Relaxed structures from a DFT study of these cases:
- an O vacancy with added NH near the interface of amorphous HfO2 on amorphous In2O3
- an O vacancy near the interface of amorphous HfO2 on amorphous In2O3

They can include metastable forms and reference structures, such as a clean host or a free molecule. Learned potentials proposed many of the starting structures, and made any amorphous part.

A periodic cell (HHf40In52NO157, charge +3, net moment 1 μB), relaxed in r2SCAN:
251
Lattice="11 0 0 0 11 0 0 0 26.2338" pbc="T T T"
Hf 7.711 8.066 0.234
Hf 5.648 5.373 0.319
O 9.514 7.081 0.259
O 5.812 9.396 0.264
O 0.004 4.513 0.367
In 1.83 5.618 0.513
O 3.936 6.338 0.456
O 1.006 0.772 0.598
In 9.8 0.198 0.682
O 7.69 0.864 0.765
O 2.704 3.627 0.993
O 2.752 9.626 1.125
In 4.243 8.197 1.329
In 5.691 0.288 1.411
In 0.729 2.865 1.422
O 3.748 1.224 1.602
O 6.523 7.048 1.573
O 8.648 9.324 1.634
O 9.858 1.975 1.935
In 10.751 8.271 1.875
O 1.555 7.174 2.002
In 7.872 2.842 2.072
O 5.584 4.527 2.107
In 2.087 0.116 2.47
O 6.066 1.955 2.668
In 4.172 3.022 2.704
O 0.941 4.691 2.884
O 0.194 10.106 3.035
O 8.165 4.672 3.167
O 5.592 10.144 3.249
O 1.312 1.917 3.307
O 4.304 7.422 3.341
In 7.495 9.245 3.319
In 6.306 6 3.452
In 10.108 5.327 3.596
In 2.358 6.393 3.731
O 10.03 7.432 3.699
In 10.239 1.475 3.986
O 8.205 1.997 4.122
O 3.48 4.503 4.133
O 7.126 7.613 4.429
O 2.651 10.553 4.518
In 6.296 0.945 4.623
In 1.575 3.573 4.632
O 4.301 2.003 4.666
In 4.226 9.035 4.789
O 10.399 3.452 4.894
O 7.883 10.446 4.949
In 0.759 9.556 5.011
O 2.236 8.023 5.175
In 8.115 3.723 5.341
O 6.304 5.077 5.406
O 1.28 5.582 5.51
In 8.891 7.556 5.575
O 10.704 0.455 5.713
O 9.176 5.537 5.67
In 4.739 3.715 5.832
O 5.069 10.689 6.141
In 3.182 0.866 6.154
O 6.648 2.451 6.239
O 1.824 2.572 6.44
O 10.331 8.866 6.453
O 4.566 7.93 6.612
In 8.972 10.545 6.676
In 10.765 4.845 6.839
In 2.595 6.738 6.902
O 7.547 7.926 7.137
O 4.101 5.212 7.215
In 5.947 6.364 7.178
O 4.185 2.344 7.497
In 0.312 1.627 7.561
O 1.866 10.931 7.649
O 9.785 3.154 7.67
In 5.662 9.405 7.832
In 6.022 1.471 7.967
O 1.477 5.029 8.114
O 7.386 10.815 8.093
O 10.098 0.127 8.406
O 1.562 7.726 8.409
In 2.934 3.661 8.53
O 9.8 6.013 8.463
In 0.418 9.419 8.543
O 7.174 5.195 8.618
In 8.171 7.266 9.046
O 4.695 10.976 9.042
O 5.916 7.736 9.075
O 1.502 2.194 9.387
In 8.999 4.036 9.414
In 0.601 6.224 9.545
In 2.688 0.401 9.636
O 9.618 8.81 9.614
O 6.49 2.342 9.777
In 8.616 10.898 9.97
O 4.012 4.326 10.131
In 6.038 4.404 10.204
O 1.371 9.997 10.431
O 9.402 1.915 10.63
O 10.679 4.606 10.575
O 6.655 10.043 10.907
In 5.518 0.839 10.965
In 5.681 8.026 11.129
In 0.4 2.729 11.155
O 3.591 7.438 11.237
O 7.909 7.368 11.16
O 7.907 4.335 11.289
O 3.544 1.175 11.426
O 0.593 7.097 11.418
O 5.754 5.912 11.722
In 9.749 8.249 11.706
In 2.03 8.622 11.838
In 3.683 5.441 11.939
O 1.93 4.244 12.042
O 9.068 10.269 11.966
In 8.319 2.611 12.396
O 6.76 1.232 12.56
In 0.162 5.397 12.734
In 7.646 5.931 12.731
O 0.944 1.479 12.844
In 2.973 2.442 13.043
O 10.258 3.561 13.028
O 4.559 3.761 13.135
In 7.229 10.274 13.142
O 5.872 8.665 13.189
O 0.207 9.017 13.24
O 9.519 6.788 13.322
In 10.452 10.959 13.299
O 3.176 9.15 13.494
O 9.18 1.48 14.032
O 7.265 3.6 14.177
O 3.893 6.203 14.206
O 1.589 3.767 14.577
O 6.664 6.131 14.578
O 0.759 6.381 14.584
Hf 4.593 8.161 14.63
O 8.738 9.287 14.625
O 3.561 1.153 14.681
Hf 0.072 2.55 14.688
In 2.241 10.494 14.721
Hf 5.434 4.387 14.787
Hf 10.448 7.968 15.002
O 6.776 0.307 15.159
O 0.417 0.436 15.176
Hf 2.343 5.467 15.436
Hf 7.86 2.214 15.564
O 1.261 8.767 15.632
O 9.676 3.546 15.719
O 3.686 3.966 15.908
O 6.191 8.491 15.882
O 3.822 9.761 16.024
Hf 4.887 0.613 16.183
O 5.864 2.62 16.211
O 9.224 6.517 16.204
Hf 8.011 10.041 16.402
Hf 7.16 6.864 16.454
O 3.429 7.133 16.546
O 8.984 0.83 16.592
O 0.884 2.21 16.824
O 5.664 5.46 16.752
O 10.08 9.458 16.849
H 4.088 6.665 17.088
Hf 10.869 0.511 17.288
Hf 9.363 4.727 17.271
O 1.737 5.023 17.346
Hf 2.631 3.068 17.43
Hf 2.169 8.624 17.379
O 7.997 3.218 17.465
O 6.169 10.734 17.576
O 3.563 1.103 17.682
O 7.916 8.399 17.727
Hf 6.225 4.003 17.981
O 0.583 7.517 18.042
O 1.442 10.466 18.065
O 7.663 5.615 18.229
O 4.412 3.38 18.477
O 10.585 4.479 18.773
Hf 9.894 8.616 18.801
O 8.564 10.418 18.769
O 3.252 9.066 19.044
O 10.45 1.403 19.128
Hf 6.688 9.626 19.102
Hf 1.127 5.895 19.266
O 5.949 7.782 19.256
Hf 3.053 0.037 19.43
O 2.068 2.987 19.45
N 3.145 6.67 19.444
O 3.113 5.358 19.667
O 9.022 7.203 19.885
O 6.133 4.39 20.069
Hf 0.174 2.99 20.203
Hf 7.143 6.339 20.223
O 4.955 10.205 20.247
O 10.458 9.84 20.292
Hf 9.033 0.539 20.455
Hf 4.14 3.469 20.471
O 3.933 1.474 20.649
O 7.215 1.689 20.592
O 0.475 7.413 20.585
Hf 4.268 8.083 20.608
O 7.326 10.168 21.028
O 0.396 4.887 21.099
O 8.491 5.053 21.23
O 1.921 10.75 21.158
O 9.536 2.444 21.345
O 5.467 6.723 21.432
Hf 5.724 0.642 21.647
Hf 0.847 9.062 21.719
Hf 7.46 3.42 21.801
Hf 9.892 6.498 21.832
O 3.177 4.44 21.943
O 1.062 2.401 22.01
O 7.824 7.485 22.013
O 2.802 8.093 21.987
O 5.395 2.748 22.16
O 9.355 0.077 22.408
O 10.017 8.473 22.632
O 4.222 10.917 22.791
Hf 2.431 1.004 22.903
Hf 8.077 9.49 22.884
Hf 1.331 4.391 23.013
O 6.44 4.78 23.066
O 0.705 6.425 23.112
Hf 10.2 1.749 23.341
Hf 6.432 6.782 23.37
O 6.788 0.273 23.501
O 8.176 2.74 23.525
O 6.109 8.823 23.518
Hf 4.444 4.316 23.569
O 4.511 6.378 23.838
O 1.164 9.007 23.798
O 0.783 0.554 23.885
O 2.979 2.736 23.854
O 9.291 6.224 23.886
O 10.729 3.639 23.964
Hf 2.608 7.266 23.959
O 2.508 5.169 24.466
Hf 4.999 10.233 24.568
Hf 10.467 7.828 24.684
O 8.543 8.928 24.784
O 3.113 0.359 24.919
O 3.518 8.832 24.932
O 9.331 1.114 25.069
Hf 7.398 1.766 25.141
In 9.398 4.721 25.341
O 5.021 3.798 25.446
O 6.881 6.509 25.353
O 5.474 1.055 25.585
O 1.27 7.3 25.564
Hf 1.75 10.031 25.589
In 3.549 2.193 25.893
O 7.787 3.618 26.213
O 10.837 9.436 26.223

A periodic cell (HHf40In52NO157), relaxed in r2SCAN:
251
Lattice="11 0 0 0 11 0 0 0 26.2338" pbc="T T T"
O 7.725 3.673 0.028
O 10.863 9.476 0.008
Hf 7.698 8.075 0.246
Hf 5.749 5.336 0.35
O 9.536 7.142 0.306
O 5.782 9.349 0.326
O 1.034 0.845 0.545
O 10.933 4.553 0.459
In 1.852 5.588 0.503
O 4.007 6.287 0.467
In 9.781 0.18 0.678
O 7.688 0.867 0.752
O 2.695 3.612 1.008
O 2.704 9.72 1.065
In 4.025 8.173 1.266
In 5.696 0.258 1.421
In 0.718 2.867 1.389
O 3.765 1.23 1.616
O 6.706 6.917 1.595
O 8.641 9.357 1.647
In 10.816 8.263 1.836
O 9.865 1.951 1.917
O 1.706 7.244 1.989
In 7.875 2.826 2.062
O 5.592 4.508 2.157
In 2.087 0.15 2.442
O 6.079 1.934 2.671
In 4.179 3.018 2.715
O 1.012 4.78 2.904
O 0.21 10.129 3.03
O 8.201 4.627 3.194
O 1.337 1.951 3.286
O 4.335 7.454 3.307
In 7.53 9.212 3.345
O 5.643 10.162 3.312
In 6.4 5.959 3.469
In 10.129 5.325 3.579
O 10.12 7.443 3.703
In 2.394 6.395 3.755
In 10.273 1.443 3.948
O 8.235 1.946 4.116
O 3.5 4.499 4.175
O 7.212 7.575 4.461
O 2.686 10.546 4.495
In 6.33 0.932 4.606
O 4.324 1.999 4.675
In 1.568 3.601 4.65
O 10.421 3.431 4.792
In 4.264 9.032 4.771
In 0.8 9.546 4.991
O 7.909 10.409 4.983
O 2.275 8.016 5.206
In 8.225 3.651 5.388
O 6.359 5.054 5.43
O 1.294 5.582 5.569
In 8.976 7.531 5.63
O 10.746 0.449 5.69
O 9.225 5.509 5.657
In 4.772 3.717 5.835
In 3.195 0.856 6.14
O 6.674 2.439 6.216
O 5.109 10.718 6.187
O 1.839 2.551 6.427
O 10.397 8.879 6.457
O 4.63 7.929 6.583
In 9.024 10.544 6.677
In 10.758 4.919 6.963
In 2.617 6.73 6.956
In 6.008 6.358 7.156
O 7.591 7.909 7.169
O 4.163 5.21 7.258
In 0.333 1.608 7.532
O 4.202 2.339 7.493
O 9.684 3.11 7.481
O 1.897 10.904 7.636
In 5.731 9.353 7.832
In 6.014 1.389 7.876
O 1.541 5.007 8.14
O 7.422 10.787 8.085
O 10.067 6.435 8.268
O 10.145 0.112 8.399
O 1.701 7.706 8.54
In 2.97 3.632 8.556
O 7.28 5.169 8.605
In 0.416 9.311 8.571
O 4.725 10.96 9.03
In 8.281 7.184 9.057
O 5.922 7.673 9.076
In 8.724 3.542 9.347
O 1.506 2.183 9.374
In 2.683 0.373 9.615
O 6.637 2.397 9.609
In 0.676 6.102 9.667
O 9.584 8.867 9.666
In 8.641 10.828 9.979
O 10.416 4.449 10.119
O 4.041 4.202 10.203
In 6.032 4.487 10.175
O 1.362 10.006 10.446
O 9.346 1.834 10.627
In 5.598 0.833 10.863
O 6.694 10.016 10.875
In 0.37 2.894 11.09
In 5.681 8.034 11.127
O 7.908 7.33 11.15
O 3.623 1.166 11.349
O 7.813 4.28 11.318
O 3.576 7.471 11.257
O 0.467 7.182 11.416
O 1.684 4.735 11.565
O 5.719 5.932 11.717
In 9.686 8.286 11.782
In 1.998 8.629 11.871
In 3.647 5.456 11.956
O 9.072 10.308 12.033
In 8.301 2.61 12.431
O 6.745 1.222 12.501
O 0.98 1.597 12.738
In 7.637 5.898 12.723
O 10.245 3.669 12.896
In 0.165 5.527 12.865
In 3.062 2.257 13.052
O 4.441 3.769 13.155
O 5.859 8.686 13.181
In 7.229 10.288 13.2
In 10.531 0.009 13.296
O 0.223 9.052 13.299
O 9.472 6.813 13.367
O 3.151 9.156 13.53
O 9.28 1.558 14.008
O 7.208 3.505 14.187
O 1.631 3.896 14.232
O 3.899 6.2 14.202
O 3.665 1.038 14.621
Hf 0.13 2.643 14.611
O 6.676 6.043 14.568
Hf 4.575 8.16 14.647
O 8.734 9.297 14.64
O 0.747 6.422 14.673
Hf 5.41 4.33 14.833
In 2.255 10.445 14.861
O 6.907 0.374 15.127
O 0.511 0.541 15.139
Hf 10.453 8.042 15.108
Hf 2.358 5.442 15.446
Hf 7.952 2.212 15.605
O 9.696 3.636 15.635
O 1.306 8.733 15.718
O 6.182 8.437 15.843
O 3.611 3.905 15.945
O 3.876 9.755 16.087
Hf 4.928 0.646 16.219
O 9.25 6.541 16.225
O 5.907 2.63 16.266
Hf 7.189 6.855 16.428
O 3.464 7.128 16.537
Hf 8.095 10.084 16.455
O 9.164 0.838 16.581
O 0.907 2.477 16.611
O 5.7 5.41 16.743
O 10.052 9.327 16.837
H 4.06 6.636 17.128
Hf 9.424 4.747 17.273
O 1.673 5.104 17.299
Hf 0.087 0.838 17.434
O 6.287 10.748 17.447
O 8.074 3.228 17.461
Hf 2.228 8.614 17.484
O 3.679 1.253 17.641
Hf 2.584 3.181 17.704
O 7.841 8.388 17.753
O 1.485 10.468 17.876
Hf 6.275 3.976 18.003
O 7.688 5.628 18.205
O 0.632 7.565 18.155
O 4.383 3.62 18.584
O 10.587 4.477 18.803
Hf 9.866 8.646 18.798
O 8.521 10.412 18.795
O 1.535 1.764 18.985
O 10.106 1.576 19.088
Hf 6.607 9.737 19.134
O 3.209 9.191 19.198
Hf 1.156 5.9 19.364
Hf 2.98 0.286 19.464
N 3.175 6.406 19.506
O 5.906 7.919 19.483
O 2.106 4.03 19.619
O 5.02 10.818 19.825
O 9.08 7.183 19.901
O 6.228 4.467 20.029
Hf 0.25 2.963 20.188
Hf 7.187 6.373 20.205
Hf 4.053 4.732 20.277
O 10.468 9.878 20.265
Hf 8.959 0.582 20.479
Hf 4.027 7.859 20.526
O 7.227 1.786 20.624
O 0.508 7.397 20.69
O 3.67 1.601 20.956
O 7.223 10.235 21.066
O 0.268 4.877 21.225
O 1.891 10.714 21.207
O 8.455 5.085 21.278
O 5.274 6.391 21.323
O 9.593 2.448 21.406
Hf 5.558 0.853 21.526
Hf 0.803 9.085 21.754
Hf 7.489 3.428 21.898
Hf 9.912 6.46 21.863
O 1.089 2.425 22.01
O 3.168 4.593 22.033
O 7.678 7.504 21.975
O 2.763 8.093 22.065
O 9.34 0.068 22.421
O 5.544 2.669 22.491
O 9.954 8.446 22.633
O 4.325 10.81 22.732
Hf 2.556 1.037 22.765
Hf 8.018 9.503 22.897
Hf 1.335 4.374 23.061
O 6.478 4.788 23.148
O 0.688 6.412 23.196
Hf 10.274 1.712 23.336
Hf 6.345 6.775 23.367
O 8.278 2.814 23.618
Hf 4.484 4.239 23.587
O 6.089 8.799 23.571
O 6.877 0.213 23.677
O 0.859 0.527 23.826
O 4.462 6.357 23.828
O 1.095 8.977 23.835
O 2.974 2.763 23.853
O 9.283 6.183 23.916
Hf 2.574 7.248 23.999
O 10.816 3.558 24.083
O 2.467 5.16 24.566
Hf 5.016 10.241 24.569
Hf 10.445 7.802 24.702
O 3.174 0.383 24.827
O 8.553 8.92 24.795
O 3.48 8.843 24.96
O 9.368 1.1 25.076
Hf 7.404 1.688 25.093
In 9.383 4.618 25.308
O 6.85 6.561 25.33
O 5.002 3.802 25.496
Hf 1.72 10.132 25.479
O 5.461 1.054 25.631
O 1.241 7.286 25.623
In 3.542 2.186 25.89

A periodic cell (HHf40In52NO157), relaxed in r2SCAN:
251
Lattice="11 0 0 0 11 0 0 0 26.2338" pbc="T T T"
O 7.792 3.687 0.017
O 10.885 9.487 0.01
Hf 7.728 8.136 0.213
Hf 5.662 5.4 0.316
O 9.539 7.102 0.254
O 5.866 9.458 0.267
O 0.025 4.583 0.41
In 1.863 5.686 0.513
O 3.968 6.395 0.518
O 1.099 0.824 0.587
In 9.877 0.237 0.675
O 7.753 0.875 0.824
O 2.736 3.66 1.022
O 2.82 9.649 1.125
In 5.726 0.328 1.415
In 0.775 2.921 1.436
In 4.34 8.245 1.376
O 3.782 1.251 1.622
O 6.556 7.164 1.654
O 8.697 9.321 1.665
O 9.924 2.007 1.922
In 10.755 8.288 1.872
In 7.921 2.854 2.065
O 5.604 4.577 2.124
O 1.542 7.2 2.058
In 2.132 0.133 2.456
O 6.094 1.999 2.678
In 4.191 3.054 2.707
O 0.996 4.72 2.927
O 0.22 10.151 3.045
O 8.226 4.672 3.163
O 5.634 10.142 3.248
O 1.374 1.934 3.318
In 7.511 9.165 3.323
O 4.3 7.45 3.381
In 6.428 5.964 3.467
In 10.152 5.338 3.633
O 10.053 7.456 3.743
In 2.378 6.403 3.768
In 10.299 1.441 3.944
O 8.256 1.952 4.103
O 3.504 4.5 4.181
O 7.166 7.577 4.509
O 2.686 10.532 4.511
In 6.338 0.923 4.585
O 4.331 1.984 4.668
In 1.582 3.586 4.676
O 10.428 3.42 4.833
In 4.247 9.022 4.823
In 0.789 9.545 5.008
O 7.896 10.398 4.954
O 2.25 8.014 5.246
In 8.24 3.623 5.417
O 6.373 5.023 5.426
O 1.277 5.574 5.568
O 10.735 0.444 5.697
O 9.21 5.497 5.681
In 8.952 7.523 5.655
In 4.784 3.696 5.83
In 3.199 0.845 6.142
O 6.686 2.397 6.214
O 5.106 10.68 6.173
O 1.844 2.542 6.459
O 10.377 8.877 6.472
O 4.61 7.901 6.623
In 9.005 10.543 6.662
In 10.748 4.896 6.976
In 2.607 6.713 6.973
In 6 6.329 7.156
O 7.572 7.89 7.193
O 4.156 5.181 7.25
In 0.324 1.583 7.539
O 4.212 2.315 7.487
O 9.664 3.082 7.482
O 1.888 10.883 7.631
In 6.015 1.36 7.876
In 5.727 9.32 7.854
O 1.537 4.992 8.139
O 7.413 10.757 8.082
O 10.059 6.42 8.276
O 10.128 0.088 8.4
In 2.958 3.6 8.538
O 7.269 5.138 8.6
O 1.689 7.685 8.559
In 0.392 9.282 8.57
O 4.716 10.931 9.023
In 8.268 7.151 9.072
O 5.916 7.633 9.095
In 8.71 3.505 9.348
O 1.499 2.154 9.375
In 2.67 0.338 9.611
O 6.629 2.365 9.612
In 0.668 6.075 9.675
O 9.572 8.838 9.682
In 8.63 10.792 9.984
O 10.413 4.411 10.097
O 4.029 4.175 10.189
In 6.021 4.458 10.171
O 1.346 9.978 10.451
O 9.338 1.796 10.631
In 5.589 0.799 10.863
O 6.688 9.986 10.868
In 0.361 2.868 11.087
In 5.68 7.994 11.141
O 7.901 7.292 11.165
O 3.612 1.126 11.344
O 7.809 4.247 11.304
O 3.572 7.436 11.265
O 0.46 7.148 11.427
O 1.673 4.701 11.566
O 5.713 5.888 11.729
In 9.678 8.251 11.793
In 3.637 5.418 11.946
In 1.991 8.596 11.868
O 9.053 10.271 12.05
In 8.29 2.576 12.424
O 6.73 1.194 12.504
O 0.969 1.571 12.735
In 7.642 5.848 12.729
O 10.23 3.64 12.888
In 0.164 5.493 12.877
In 3.048 2.216 13.045
O 4.424 3.728 13.142
O 5.851 8.666 13.183
In 7.22 10.264 13.214
O 0.215 9.024 13.302
In 10.53 10.986 13.282
O 9.472 6.78 13.377
O 3.137 9.102 13.541
O 9.266 1.53 14.008
O 7.206 3.509 14.162
O 1.605 3.869 14.239
O 3.904 6.148 14.21
O 3.661 0.983 14.597
Hf 0.105 2.61 14.613
O 6.673 6.04 14.563
Hf 4.575 8.118 14.647
O 0.75 6.398 14.675
O 8.73 9.252 14.681
Hf 5.392 4.318 14.811
In 2.242 10.402 14.865
O 6.899 0.344 15.128
O 0.495 0.498 15.133
Hf 10.455 8.018 15.115
Hf 2.349 5.406 15.455
Hf 7.931 2.211 15.598
O 9.683 3.628 15.633
O 1.296 8.693 15.726
O 6.168 8.427 15.85
O 3.595 3.858 15.928
O 3.868 9.707 16.088
Hf 4.92 0.618 16.198
O 5.89 2.609 16.223
O 9.271 6.545 16.228
Hf 7.198 6.855 16.417
O 3.472 7.072 16.546
Hf 8.09 10.073 16.473
O 9.127 0.842 16.591
O 0.868 2.42 16.602
O 5.671 5.421 16.718
O 10.084 9.392 16.883
H 4.096 6.565 17.1
Hf 9.422 4.743 17.278
O 1.685 5.047 17.311
Hf 0.047 0.768 17.436
O 8.036 3.247 17.442
Hf 2.261 8.564 17.476
O 6.281 10.741 17.46
O 3.604 1.182 17.572
Hf 2.554 3.101 17.659
O 7.849 8.386 17.751
O 1.512 10.413 17.865
Hf 6.243 4.005 17.98
O 7.693 5.646 18.174
O 0.681 7.512 18.167
O 4.397 3.438 18.53
O 10.587 4.46 18.805
Hf 9.927 8.648 18.818
O 1.439 1.664 18.947
O 8.497 10.383 18.851
O 10.035 1.58 19.058
Hf 6.576 9.731 19.148
O 3.163 9.055 19.262
Hf 2.879 0.199 19.394
Hf 1.249 5.847 19.397
O 5.862 7.902 19.431
O 2.068 3.878 19.604
N 3.277 6.109 19.615
O 4.931 10.85 19.739
O 9.105 7.185 19.882
O 6.164 4.567 19.956
Hf 0.199 2.949 20.159
Hf 7.179 6.431 20.167
O 10.558 9.907 20.231
Hf 4.019 4.19 20.39
Hf 8.88 0.646 20.471
Hf 4.047 7.634 20.541
O 7.177 1.888 20.562
O 3.57 1.788 20.729
O 0.545 7.402 20.688
O 7.127 10.35 21.077
O 0.268 4.909 21.216
Hf 5.408 1.052 21.268
O 8.404 5.155 21.299
O 1.986 10.741 21.25
O 9.553 2.506 21.369
O 5.491 6.51 21.493
Hf 0.867 9.092 21.736
Hf 9.902 6.535 21.845
Hf 7.426 3.529 21.875
O 7.781 7.611 21.946
O 1.052 2.476 22.032
O 5.3 3.076 21.994
O 3.074 4.741 22.076
O 2.796 8.055 22.068
O 9.322 0.122 22.38
O 10.021 8.525 22.626
O 4.455 0.154 22.745
Hf 2.48 1.099 22.82
Hf 8.02 9.572 22.901
Hf 1.267 4.45 23.081
Hf 10.228 1.778 23.321
O 6.503 4.75 23.312
O 0.617 6.457 23.265
Hf 6.515 6.78 23.36
O 8.118 2.647 23.494
Hf 4.433 4.385 23.602
O 6.109 8.795 23.567
O 0.825 0.603 23.825
O 1.171 9.037 23.816
O 7.005 0.116 23.927
O 2.987 2.819 23.857
O 9.172 6.284 23.875
O 4.566 6.413 23.928
O 10.659 3.67 24.021
Hf 2.656 7.306 24.01
Hf 5.089 10.31 24.534
O 2.472 5.232 24.572
Hf 10.489 7.865 24.666
O 3.161 0.385 24.837
O 8.601 8.943 24.783
O 3.569 8.892 24.915
O 9.434 1.207 25.115
Hf 7.454 1.718 25.165
In 9.389 4.815 25.396
O 6.887 6.578 25.413
O 4.957 3.864 25.501
O 5.472 1.152 25.64
O 1.32 7.424 25.623
Hf 1.815 10.047 25.564
In 3.538 2.207 25.891

A periodic cell (HHf40In52NO157), relaxed in r2SCAN:
251
Lattice="11 0 0 0 11 0 0 0 26.2338" pbc="T T T"
O 10.868 9.502 0.012
Hf 7.696 8.135 0.212
Hf 5.645 5.448 0.338
O 9.51 7.155 0.271
O 5.801 9.451 0.282
O 10.974 4.587 0.422
In 1.823 5.687 0.519
O 3.935 6.406 0.497
In 9.808 0.233 0.641
O 1.043 0.848 0.567
O 7.707 0.89 0.749
O 2.704 3.682 0.985
O 2.759 9.696 1.095
In 5.706 0.332 1.403
In 0.746 2.917 1.414
In 4.236 8.267 1.356
O 3.764 1.279 1.595
O 6.559 7.112 1.628
O 8.653 9.357 1.658
O 9.887 1.991 1.9
In 10.735 8.312 1.877
O 1.546 7.238 2.04
In 7.905 2.858 2.056
O 5.585 4.577 2.123
In 2.105 0.157 2.446
O 6.085 1.999 2.658
In 4.179 3.061 2.707
O 1.005 4.75 2.907
O 8.233 4.688 3.1
O 0.198 10.17 3.058
O 1.356 1.955 3.29
O 4.266 7.492 3.35
In 7.493 9.187 3.331
O 5.625 10.17 3.251
In 6.47 5.942 3.46
In 10.145 5.332 3.612
O 10.04 7.452 3.725
In 2.362 6.423 3.763
In 10.28 1.428 3.925
O 8.241 1.972 4.099
O 3.495 4.51 4.175
O 7.159 7.58 4.493
O 2.677 10.552 4.494
In 6.331 0.935 4.581
O 4.329 1.995 4.659
In 1.569 3.599 4.666
O 10.421 3.417 4.783
In 4.239 9.037 4.817
In 0.792 9.569 5.023
O 7.899 10.415 4.95
O 2.247 8.028 5.248
O 6.392 5.014 5.42
In 8.27 3.598 5.471
O 1.271 5.583 5.563
In 8.953 7.523 5.639
O 10.722 0.456 5.693
O 9.221 5.495 5.669
In 4.785 3.705 5.825
In 3.196 0.855 6.136
O 6.679 2.394 6.218
O 5.098 10.684 6.162
O 1.831 2.543 6.441
O 10.375 8.876 6.465
O 4.618 7.903 6.608
In 9.003 10.537 6.666
In 10.753 4.923 6.994
In 2.616 6.716 6.972
O 4.166 5.186 7.244
In 6.01 6.33 7.151
O 7.583 7.885 7.183
O 9.643 3.095 7.442
In 0.326 1.581 7.536
O 4.205 2.32 7.478
O 1.887 10.879 7.613
In 5.729 9.322 7.848
In 6.007 1.358 7.877
O 1.553 4.994 8.132
O 7.411 10.758 8.073
O 10.076 6.431 8.298
O 10.134 0.085 8.398
In 2.961 3.596 8.55
O 7.274 5.138 8.592
O 1.696 7.678 8.558
In 0.387 9.264 8.582
O 4.718 10.928 9.013
In 8.273 7.154 9.074
O 5.925 7.635 9.086
In 8.706 3.498 9.341
O 1.504 2.143 9.371
In 2.672 0.322 9.601
O 6.624 2.37 9.605
In 0.697 6.057 9.698
O 9.569 8.839 9.687
O 10.44 4.37 10.046
In 8.639 10.791 9.989
O 4.034 4.176 10.193
In 6.027 4.464 10.173
O 1.361 9.96 10.447
O 9.33 1.794 10.619
In 5.599 0.801 10.859
O 6.707 9.999 10.85
In 0.357 2.845 11.097
In 5.689 7.991 11.135
O 7.896 7.287 11.163
O 3.58 7.431 11.244
O 3.619 1.113 11.33
O 7.823 4.252 11.293
O 0.455 7.16 11.431
O 1.662 4.725 11.545
O 5.716 5.882 11.735
In 9.673 8.241 11.812
In 2.005 8.589 11.882
In 3.638 5.415 11.958
O 9.081 10.264 12.053
In 8.304 2.586 12.425
O 6.745 1.202 12.499
In 7.635 5.841 12.747
O 0.96 1.559 12.761
O 10.236 3.635 12.878
In 0.15 5.494 12.882
In 3.046 2.181 13.038
O 4.416 3.704 13.149
O 5.879 8.687 13.16
In 7.241 10.278 13.212
O 9.457 6.772 13.377
O 0.262 9 13.368
In 10.498 10.932 13.382
O 3.146 9.051 13.559
O 9.281 1.542 14.018
O 7.226 3.551 14.154
O 1.587 3.897 14.235
O 3.912 6.134 14.177
O 3.611 0.982 14.608
Hf 0.13 2.594 14.624
O 6.634 6.074 14.574
O 0.745 6.424 14.659
Hf 4.632 8.127 14.652
O 8.828 9.343 14.674
Hf 5.385 4.335 14.808
In 2.27 10.314 14.945
O 6.912 0.376 15.12
O 0.525 0.449 15.172
Hf 10.523 8.041 15.179
Hf 2.344 5.437 15.424
Hf 7.943 2.232 15.597
O 9.703 3.631 15.635
O 6.287 8.47 15.809
O 3.593 3.894 15.937
O 1.363 8.633 15.874
O 4.029 9.731 15.987
Hf 4.926 0.624 16.163
O 5.9 2.65 16.215
O 9.249 6.544 16.219
Hf 7.202 6.861 16.441
O 3.503 7.108 16.481
Hf 8.093 10.098 16.471
O 9.139 0.872 16.593
O 0.894 2.377 16.594
O 5.67 5.425 16.738
O 10.107 9.484 16.916
H 4.095 6.587 17.057
O 1.599 5.031 17.245
Hf 9.422 4.745 17.266
Hf 0.082 0.681 17.423
O 8.033 3.263 17.444
O 6.265 10.749 17.446
O 3.617 1.164 17.567
Hf 2.532 3.155 17.628
Hf 2.25 8.349 17.713
O 7.901 8.395 17.738
Hf 6.236 4.005 17.991
O 1.49 10.307 18.021
O 0.454 7.447 18.122
O 7.668 5.635 18.222
O 4.391 3.419 18.54
O 10.564 4.412 18.796
Hf 9.855 8.654 18.827
O 8.443 10.422 18.826
O 1.509 1.709 18.944
O 10.102 1.53 19.056
Hf 6.537 9.747 19.128
N 2.953 6.671 19.161
O 3.391 9.228 19.205
Hf 2.959 0.24 19.377
Hf 1.143 5.874 19.377
O 5.87 7.885 19.352
O 2.136 3.965 19.601
O 9.017 7.218 19.918
O 5.045 10.951 19.862
O 6.134 4.463 20.05
Hf 0.235 2.938 20.129
Hf 7.125 6.415 20.191
O 10.436 9.921 20.285
Hf 3.991 7.695 20.444
Hf 8.945 0.608 20.453
Hf 4.089 3.674 20.513
O 7.226 1.831 20.632
O 0.442 7.457 20.664
O 3.613 1.749 20.842
O 7.171 10.258 21.081
O 0.262 4.919 21.198
O 1.912 10.767 21.202
O 8.414 5.151 21.288
O 9.594 2.493 21.354
O 5.45 6.623 21.445
Hf 5.65 0.822 21.572
Hf 0.817 9.128 21.737
Hf 9.876 6.549 21.844
Hf 7.452 3.517 21.852
O 3.184 4.758 21.939
O 1.086 2.486 21.996
O 7.771 7.604 22.003
O 2.736 8.08 21.999
O 5.373 2.884 22.148
O 9.313 0.137 22.411
O 9.983 8.534 22.66
O 4.26 10.931 22.721
Hf 2.471 1.076 22.802
Hf 8.039 9.56 22.895
Hf 1.304 4.455 23.004
O 6.443 4.808 23.208
O 0.648 6.477 23.198
Hf 10.233 1.797 23.299
Hf 6.42 6.831 23.339
O 6.782 0.352 23.542
O 8.212 2.81 23.539
Hf 4.418 4.423 23.603
O 6.144 8.861 23.638
O 0.812 0.607 23.827
O 2.995 2.84 23.795
O 1.135 9.055 23.817
O 9.229 6.278 23.909
O 4.505 6.473 23.89
O 10.762 3.664 24.018
Hf 2.591 7.332 23.962
O 2.489 5.239 24.496
Hf 5.01 10.316 24.538
Hf 10.459 7.873 24.689
O 8.572 9.029 24.814
O 3.135 0.452 24.855
O 3.502 8.927 24.905
O 9.356 1.156 25.047
Hf 7.421 1.782 25.111
In 9.393 4.745 25.331
O 6.857 6.588 25.375
O 4.979 3.889 25.487
Hf 1.759 10.121 25.537
O 5.474 1.128 25.602
O 1.269 7.373 25.596
In 3.543 2.257 25.868
O 7.79 3.647 26.213
